Relaxed structures: Pm-3m SrTiO3(100) on I4/mcm Ba3TiS5(001)

5 cells of SrTiO3(100) on 1 of Ba3TiS5(001), with [02-1] along [100]; the film is strained by −3.4% and −3.4% in the plane and +2.5% along its normal. The learned potential PET-MAD placed the film on the substrate, for up to three pairs of terminations. DFT then relaxed up to 6 Å on each side of the interface, with the rest of the substrate held and the rest of the film rigid, and the same atoms of each slab alone.

The interface (18 Ba, 75 O, 30 S, 25 Sr and 31 Ti atoms), relaxed in r2SCAN+rVV10:
179
Lattice="8.4275 0 0 0 8.4275 0 0 0 56" pbc="T T F"
S 3.976 4.101 7.471
Ba 3.47 6.873 7.747
Ba 1.348 3.05 7.859
S 2.66 0.915 9.611
S 1.265 5.568 9.652
S 7.304 2.8 9.798
S 5.559 7.115 9.862
Ti 0.041 4.239 11.039
Ti 4.16 8.4 11.045
Ba 4.325 4.189 11.062
Ba 8.389 0.002 11.351
S 5.363 1.309 12.404
S 1.359 3.022 12.405
S 7.19 5.414 12.474
S 2.994 7.146 12.485
S 0 0 14.539
Ba 2.854 1.36 14.539
Ba 7.067 2.854 14.539
S 4.214 4.214 14.539
Ba 1.36 5.574 14.539
Ba 5.574 7.067 14.539
S 5.47 1.257 16.647
S 1.257 2.957 16.647
S 7.171 5.47 16.647
S 2.957 7.171 16.647
Ba 0 0 18.006
Ti 4.214 0 18.006
Ti 0 4.214 18.006
Ba 4.214 4.214 18.006
S 2.957 1.257 19.366
S 7.171 2.957 19.366
S 1.257 5.47 19.366
S 5.47 7.171 19.366
S 0 0 21.473
Ba 5.574 1.36 21.473
Ba 1.36 2.854 21.473
S 4.214 4.214 21.473
Ba 7.067 5.574 21.473
Ba 2.854 7.067 21.473
S 3.003 1.259 23.549
S 7.169 3.027 23.535
S 1.333 5.403 23.605
S 5.367 7.109 23.609
Ba 8.38 0.007 24.714
Ba 4.299 4.141 24.718
Ti 8.426 4.219 24.99
Ti 4.171 8.422 25.014
S 5.548 1.285 26.191
S 1.187 2.824 26.333
S 7.326 5.665 26.259
S 2.646 7.496 26.436
S 4.326 4.463 27.979
Ba 1.347 5.303 28.214
Ba 3.242 1.565 28.252
Ti 4.111 4.316 30.171
O 2.301 3.44 30.288
O 8.221 4.285 30.334
O 4.001 0.038 30.395
O 1.499 0.927 30.427
O 0.651 6.807 30.387
O 4.811 2.538 30.516
O 3.134 5.945 30.605
O 6.538 7.623 30.646
Ti 5.717 0.893 30.715
O 7.373 1.738 30.687
Ti 0.634 2.611 30.651
Ti 7.365 5.958 30.716
Ti 2.33 7.637 30.704
O 5.712 5.103 30.8
Sr 3.183 1.811 32.445
Sr 8.224 0.076 32.525
O 0.718 2.668 32.503
Sr 6.481 3.431 32.491
Sr 1.572 5.096 32.467
Sr 4.825 6.737 32.486
O 2.301 7.69 32.538
O 5.603 0.881 32.559
O 3.95 4.2 32.64
O 7.541 5.937 32.553
O 1.476 0.905 34.532
O 7.392 1.728 34.479
Ti 4.012 4.265 34.48
O 5.71 5.136 34.516
O 3.163 5.974 34.539
O 6.553 7.64 34.523
O 4.009 0.061 34.58
Ti 5.69 0.902 34.595
Ti 0.654 2.597 34.601
O 4.882 2.581 34.598
O 2.314 3.423 34.617
O 8.213 4.259 34.577
Ti 7.394 5.953 34.592
O 0.651 6.805 34.59
Ti 2.33 7.644 34.611
Sr 8.229 0.057 36.552
O 5.701 0.9 36.552
Sr 3.172 1.743 36.552
O 0.644 2.586 36.552
Sr 6.543 3.428 36.552
O 4.015 4.271 36.552
Sr 1.487 5.114 36.552
O 7.386 5.956 36.552
Sr 4.858 6.799 36.552
O 2.33 7.642 36.552
O 4.015 0.057 38.552
O 1.487 0.9 38.552
Ti 5.701 0.9 38.552
O 7.386 1.743 38.552
Ti 0.644 2.586 38.552
O 4.858 2.586 38.552
O 2.33 3.428 38.552
Ti 4.015 4.271 38.552
O 8.229 4.271 38.552
O 5.701 5.114 38.552
O 3.172 5.956 38.552
Ti 7.386 5.956 38.552
O 0.644 6.799 38.552
Ti 2.33 7.642 38.552
O 6.543 7.642 38.552
Sr 8.229 0.057 40.551
O 5.701 0.9 40.551
Sr 3.172 1.743 40.551
O 0.644 2.586 40.551
Sr 6.543 3.428 40.551
O 4.015 4.271 40.551
Sr 1.487 5.114 40.551
O 7.386 5.956 40.551
Sr 4.858 6.799 40.551
O 2.33 7.642 40.551
O 4.015 0.057 42.55
O 1.487 0.9 42.55
Ti 5.701 0.9 42.55
O 7.386 1.743 42.55
Ti 0.644 2.586 42.55
O 4.858 2.586 42.55
O 2.33 3.428 42.55
Ti 4.015 4.271 42.55
O 8.229 4.271 42.55
O 5.701 5.114 42.55
O 3.172 5.956 42.55
Ti 7.386 5.956 42.55
O 0.644 6.799 42.55
Ti 2.33 7.642 42.55
O 6.543 7.642 42.55
Sr 8.232 0.058 44.503
O 5.7 0.899 44.531
Sr 3.176 1.743 44.503
O 0.644 2.584 44.531
Sr 6.547 3.429 44.503
O 4.015 4.27 44.531
Sr 1.49 5.114 44.503
O 7.386 5.955 44.531
Sr 4.861 6.8 44.503
O 2.329 7.641 44.531
O 4.014 0.054 46.535
O 1.484 0.897 46.536
O 7.385 1.739 46.535
O 4.854 2.583 46.536
O 2.329 3.425 46.535
O 8.225 4.268 46.536
O 5.7 5.11 46.535
O 3.169 5.954 46.536
O 0.643 6.796 46.535
O 6.54 7.639 46.536
Ti 5.703 0.9 46.574
Ti 0.647 2.586 46.574
Ti 4.018 4.271 46.574
Ti 7.389 5.957 46.574
Ti 2.332 7.643 46.574
Sr 8.233 0.059 48.368
Sr 3.176 1.745 48.368
Sr 6.547 3.43 48.368
Sr 1.491 5.116 48.368
Sr 4.862 6.801 48.368
O 5.701 0.898 48.529
O 0.644 2.583 48.529
O 4.015 4.269 48.529
O 7.386 5.954 48.529
O 2.33 7.64 48.529

The strained slab of Pm-3m SrTiO3(100) alone (75 O, 25 Sr and 25 Ti atoms), relaxed in r2SCAN+rVV10:
125
Lattice="8.4275 0 0 0 8.4275 0 0 0 32" pbc="T T F"
O 4.013 0.05 7.035
O 1.485 0.894 7.035
O 7.385 1.735 7.036
O 4.856 2.58 7.033
O 2.328 3.421 7.034
O 8.227 4.265 7.034
O 5.699 5.106 7.036
O 3.17 5.95 7.034
O 0.643 6.792 7.035
O 6.541 7.636 7.033
Ti 5.696 0.897 7.142
Ti 0.64 2.583 7.142
Ti 4.011 4.268 7.142
Ti 7.382 5.954 7.142
Ti 2.325 7.639 7.142
Sr 8.225 0.053 8.924
Sr 3.168 1.738 8.922
Sr 6.539 3.424 8.924
Sr 1.483 5.109 8.923
Sr 4.854 6.795 8.924
O 5.697 0.895 9.021
O 0.641 2.581 9.021
O 4.011 4.265 9.021
O 7.383 5.952 9.021
O 2.326 7.637 9.021
O 4.011 0.053 11.019
O 1.482 0.896 11.019
Ti 5.696 0.896 11.031
O 7.382 1.738 11.018
Ti 0.64 2.582 11.031
O 4.854 2.582 11.019
O 2.326 3.424 11.019
Ti 4.011 4.267 11.032
O 8.224 4.267 11.019
O 5.697 5.109 11.018
O 3.168 5.952 11.018
Ti 7.382 5.952 11.031
O 0.64 6.795 11.019
Ti 2.325 7.638 11.031
O 6.539 7.638 11.019
Sr 8.224 0.053 13.002
O 5.696 0.896 13.002
Sr 3.168 1.739 13.002
O 0.64 2.582 13.002
Sr 6.539 3.425 13.002
O 4.011 4.267 13.002
Sr 1.482 5.11 13.002
O 7.382 5.953 13.002
Sr 4.853 6.795 13.002
O 2.325 7.638 13.002
O 4.011 0.053 15.002
O 1.482 0.896 15.002
Ti 5.696 0.896 15.002
O 7.382 1.739 15.002
Ti 0.64 2.582 15.002
O 4.853 2.582 15.002
O 2.325 3.425 15.002
Ti 4.011 4.267 15.002
O 8.224 4.267 15.002
O 5.696 5.11 15.002
O 3.168 5.953 15.002
Ti 7.382 5.953 15.002
O 0.64 6.795 15.002
Ti 2.325 7.638 15.002
O 6.539 7.638 15.002
Sr 8.224 0.053 17.001
O 5.696 0.896 17.001
Sr 3.168 1.739 17.001
O 0.64 2.582 17.001
Sr 6.539 3.425 17.001
O 4.011 4.267 17.001
Sr 1.482 5.11 17.001
O 7.382 5.953 17.001
Sr 4.853 6.795 17.001
O 2.325 7.638 17.001
O 4.011 0.053 19
O 1.482 0.896 19
Ti 5.696 0.896 19
O 7.382 1.739 19
Ti 0.64 2.582 19
O 4.853 2.582 19
O 2.325 3.425 19
Ti 4.011 4.267 19
O 8.224 4.267 19
O 5.696 5.11 19
O 3.168 5.953 19
Ti 7.382 5.953 19
O 0.64 6.795 19
Ti 2.325 7.638 19
O 6.539 7.638 19
Sr 8.228 0.054 20.953
O 5.696 0.895 20.982
Sr 3.171 1.74 20.953
O 0.639 2.581 20.982
Sr 6.542 3.425 20.953
O 4.01 4.266 20.982
Sr 1.486 5.111 20.953
O 7.381 5.952 20.982
Sr 4.857 6.796 20.953
O 2.325 7.637 20.982
O 4.01 0.05 22.985
O 1.479 0.893 22.986
Ti 5.699 0.897 23.024
O 7.381 1.736 22.985
Ti 0.642 2.582 23.024
O 4.85 2.579 22.986
O 2.324 3.421 22.985
Ti 4.013 4.268 23.024
O 8.221 4.264 22.986
O 5.695 5.107 22.985
O 3.164 5.95 22.986
Ti 7.384 5.953 23.024
O 0.639 6.792 22.985
Ti 2.328 7.639 23.024
O 6.535 7.636 22.986
Sr 8.228 0.055 24.818
Sr 3.172 1.741 24.818
Sr 6.543 3.426 24.818
Sr 1.486 5.112 24.818
Sr 4.857 6.797 24.818
O 5.696 0.894 24.98
O 0.639 2.58 24.98
O 4.011 4.265 24.98
O 7.381 5.951 24.98
O 2.325 7.636 24.98

The interface (18 Ba, 75 O, 30 S, 25 Sr and 31 Ti atoms), relaxed in r2SCAN+rVV10:
179
Lattice="8.4275 0 0 0 8.4275 0 0 0 56" pbc="T T F"
S 3.976 4.101 7.425
Ba 3.47 6.873 7.702
Ba 1.348 3.05 7.813
S 2.66 0.915 9.566
S 1.265 5.568 9.607
S 7.304 2.8 9.752
S 5.559 7.115 9.816
Ti 0.041 4.239 10.993
Ba 4.325 4.189 11.017
Ti 4.16 8.4 10.999
Ba 8.389 0.002 11.305
S 5.363 1.309 12.358
S 1.359 3.022 12.359
S 7.19 5.414 12.429
S 2.994 7.146 12.44
S 0 0 14.493
Ba 2.854 1.36 14.493
Ba 7.067 2.854 14.493
S 4.214 4.214 14.493
Ba 1.36 5.574 14.493
Ba 5.574 7.067 14.493
S 5.47 1.257 16.601
S 1.257 2.957 16.601
S 7.171 5.47 16.601
S 2.957 7.171 16.601
Ba 0 0 17.96
Ti 4.214 0 17.96
Ti 0 4.214 17.96
Ba 4.214 4.214 17.96
S 2.957 1.257 19.32
S 7.171 2.957 19.32
S 1.257 5.47 19.32
S 5.47 7.171 19.32
S 0 0 21.428
Ba 5.574 1.36 21.428
Ba 1.36 2.854 21.428
S 4.214 4.214 21.428
Ba 7.067 5.574 21.428
Ba 2.854 7.067 21.428
S 7.163 3.014 23.461
S 5.367 7.17 23.462
S 3.035 1.398 23.566
S 1.387 5.305 23.658
Ba 8.361 0.023 24.629
Ba 4.406 4.258 24.738
Ti 4.223 0.041 24.912
Ti 8.364 4.168 24.974
S 7.215 5.698 26.096
S 5.651 1.191 26.169
S 2.639 7.556 26.248
S 0.765 2.729 26.554
Ba 3.219 1.65 27.941
S 4.063 4.412 27.855
Ba 1.352 5.453 27.915
O 3.164 1.745 30.55
O 1.364 5.295 30.531
O 8.216 0.164 30.653
O 6.593 3.544 30.689
Sr 4.056 4.423 30.703
O 4.854 7.005 30.694
Sr 5.734 1.022 30.768
Sr 0.589 2.691 30.771
Sr 7.3 6.09 30.768
Sr 2.319 7.748 30.864
O 2.311 3.549 32.484
Ti 8.213 0.174 32.593
O 1.473 1.029 32.626
Ti 3.161 1.871 32.613
O 4.839 2.7 32.591
Ti 6.529 3.552 32.578
Ti 1.461 5.226 32.618
O 5.698 5.247 32.645
O 3.148 6.071 32.599
O 0.631 6.913 32.642
Ti 4.839 6.932 32.59
O 3.986 0.187 32.687
O 7.372 1.857 32.661
O 8.226 4.383 32.661
O 6.53 7.771 32.671
O 8.23 0.175 34.644
O 3.141 1.911 34.605
O 6.516 3.546 34.645
O 1.496 5.211 34.604
O 4.828 6.915 34.648
Sr 5.695 1.021 34.652
Sr 0.608 2.699 34.657
Sr 4.02 4.404 34.652
Sr 7.358 6.08 34.652
Sr 2.316 7.766 34.66
O 3.999 0.18 36.617
Ti 8.213 0.18 36.617
O 1.471 1.023 36.617
Ti 3.156 1.866 36.617
O 7.37 1.866 36.617
O 4.842 2.709 36.617
O 2.314 3.551 36.617
Ti 6.527 3.551 36.617
O 8.213 4.394 36.617
Ti 1.471 5.237 36.617
O 5.685 5.237 36.617
O 3.156 6.08 36.617
O 0.628 6.922 36.617
Ti 4.842 6.922 36.617
O 6.527 7.765 36.617
O 8.213 0.18 38.617
Sr 5.685 1.023 38.617
O 3.156 1.866 38.617
Sr 0.628 2.709 38.617
O 6.527 3.551 38.617
Sr 3.999 4.394 38.617
O 1.471 5.237 38.617
Sr 7.37 6.08 38.617
O 4.842 6.922 38.617
Sr 2.314 7.765 38.617
O 3.999 0.18 40.616
Ti 8.213 0.18 40.616
O 1.471 1.023 40.616
Ti 3.156 1.866 40.616
O 7.37 1.866 40.616
O 4.842 2.709 40.616
O 2.314 3.551 40.616
Ti 6.527 3.551 40.616
O 8.213 4.394 40.616
Ti 1.471 5.237 40.616
O 5.685 5.237 40.616
O 3.156 6.08 40.616
O 0.628 6.922 40.616
Ti 4.842 6.922 40.616
O 6.527 7.765 40.616
O 8.213 0.18 42.615
Sr 5.685 1.023 42.615
O 3.156 1.866 42.615
Sr 0.628 2.709 42.615
O 6.527 3.551 42.615
Sr 3.999 4.394 42.615
O 1.471 5.237 42.615
Sr 7.37 6.08 42.615
O 4.842 6.922 42.615
Sr 2.314 7.765 42.615
O 4.004 0.181 44.605
Ti 8.208 0.18 44.583
O 1.475 1.02 44.605
Ti 3.152 1.866 44.583
O 7.375 1.867 44.605
O 4.846 2.705 44.605
O 2.319 3.552 44.605
Ti 6.523 3.551 44.583
O 8.217 4.391 44.605
Ti 1.466 5.237 44.583
O 5.69 5.238 44.605
O 3.16 6.076 44.605
O 0.633 6.923 44.605
Ti 4.837 6.923 44.583
O 6.531 7.762 44.605
O 8.214 0.179 46.591
O 3.158 1.865 46.591
O 6.529 3.55 46.591
O 1.472 5.236 46.591
O 4.843 6.921 46.591
Sr 5.686 1.023 46.677
Sr 0.629 2.709 46.677
Sr 4 4.394 46.677
Sr 7.371 6.08 46.677
Sr 2.315 7.765 46.677
Ti 8.214 0.179 48.468
Ti 3.158 1.864 48.468
Ti 6.529 3.55 48.468
Ti 1.472 5.235 48.468
Ti 4.843 6.921 48.468
O 4.003 0.18 48.593
O 1.474 1.023 48.588
O 7.374 1.865 48.593
O 4.845 2.708 48.588
O 2.317 3.551 48.593
O 8.216 4.394 48.588
O 5.688 5.236 48.593
O 3.16 6.079 48.588
O 0.632 6.922 48.593
O 6.531 7.765 48.588

The strained slab of Pm-3m SrTiO3(100) alone (75 O, 25 Sr and 25 Ti atoms), relaxed in r2SCAN+rVV10:
125
Lattice="8.4275 0 0 0 8.4275 0 0 0 32" pbc="T T F"
O 8.214 0.182 7.017
O 3.158 1.867 7.017
O 6.529 3.553 7.017
O 1.472 5.238 7.017
O 4.843 6.924 7.017
Sr 5.686 1.026 7.181
Sr 0.63 2.711 7.181
Sr 4.001 4.397 7.181
Sr 7.372 6.082 7.181
Sr 2.315 7.768 7.181
O 4 0.181 9.014
Ti 8.214 0.183 8.974
O 1.473 1.024 9.014
Ti 3.158 1.868 8.974
O 7.371 1.867 9.014
O 4.844 2.709 9.014
O 2.315 3.553 9.014
Ti 6.529 3.554 8.974
O 8.215 4.395 9.014
Ti 1.472 5.239 8.974
O 5.686 5.238 9.014
O 3.158 6.08 9.014
O 0.629 6.923 9.014
Ti 4.843 6.925 8.974
O 6.529 7.766 9.014
O 8.214 0.182 11.013
Sr 5.687 1.026 11.043
O 3.158 1.868 11.013
Sr 0.63 2.711 11.043
O 6.529 3.553 11.013
Sr 4.001 4.396 11.043
O 1.472 5.239 11.013
Sr 7.372 6.082 11.043
O 4.843 6.924 11.013
Sr 2.316 7.768 11.043
O 4 0.183 13
Ti 8.214 0.183 13
O 1.472 1.025 13
Ti 3.158 1.868 13
O 7.372 1.868 13
O 4.843 2.711 13
O 2.315 3.554 13
Ti 6.529 3.554 13
O 8.214 4.396 13
Ti 1.472 5.239 13
O 5.686 5.239 13
O 3.158 6.082 13
O 0.629 6.925 13
Ti 4.843 6.925 13
O 6.529 7.767 13
O 8.214 0.183 14.999
Sr 5.686 1.025 14.999
O 3.158 1.868 14.999
Sr 0.629 2.711 14.999
O 6.529 3.554 14.999
Sr 4 4.396 14.999
O 1.472 5.239 14.999
Sr 7.372 6.082 14.999
O 4.843 6.925 14.999
Sr 2.315 7.767 14.999
O 4 0.183 16.999
Ti 8.214 0.183 16.999
O 1.472 1.025 16.999
Ti 3.158 1.868 16.999
O 7.372 1.868 16.999
O 4.843 2.711 16.999
O 2.315 3.554 16.999
Ti 6.529 3.554 16.999
O 8.214 4.396 16.999
Ti 1.472 5.239 16.999
O 5.686 5.239 16.999
O 3.158 6.082 16.999
O 0.629 6.925 16.999
Ti 4.843 6.925 16.999
O 6.529 7.767 16.999
O 8.214 0.183 18.998
Sr 5.686 1.025 18.998
O 3.158 1.868 18.998
Sr 0.629 2.711 18.998
O 6.529 3.554 18.998
Sr 4 4.396 18.998
O 1.472 5.239 18.998
Sr 7.372 6.082 18.998
O 4.843 6.925 18.998
Sr 2.315 7.767 18.998
O 4.006 0.183 20.988
Ti 8.209 0.183 20.966
O 1.476 1.022 20.988
Ti 3.153 1.868 20.966
O 7.377 1.869 20.988
O 4.847 2.708 20.988
O 2.32 3.554 20.988
Ti 6.524 3.554 20.966
O 8.218 4.393 20.988
Ti 1.467 5.239 20.966
O 5.691 5.24 20.988
O 3.162 6.079 20.988
O 0.635 6.925 20.988
Ti 4.838 6.925 20.966
O 6.532 7.764 20.988
O 8.215 0.181 22.974
O 3.159 1.867 22.974
O 6.53 3.552 22.974
O 1.473 5.238 22.974
O 4.844 6.923 22.974
Sr 5.687 1.025 23.06
Sr 0.631 2.711 23.06
Sr 4.002 4.396 23.06
Sr 7.373 6.082 23.06
Sr 2.316 7.767 23.06
Ti 8.215 0.181 24.851
Ti 3.159 1.867 24.851
Ti 6.53 3.552 24.851
Ti 1.473 5.238 24.851
Ti 4.844 6.923 24.851
O 4.004 0.182 24.976
O 1.475 1.025 24.971
O 7.375 1.867 24.976
O 4.846 2.711 24.971
O 2.318 3.553 24.976
O 8.217 4.396 24.971
O 5.689 5.238 24.976
O 3.161 6.082 24.971
O 0.633 6.924 24.976
O 6.532 7.767 24.971
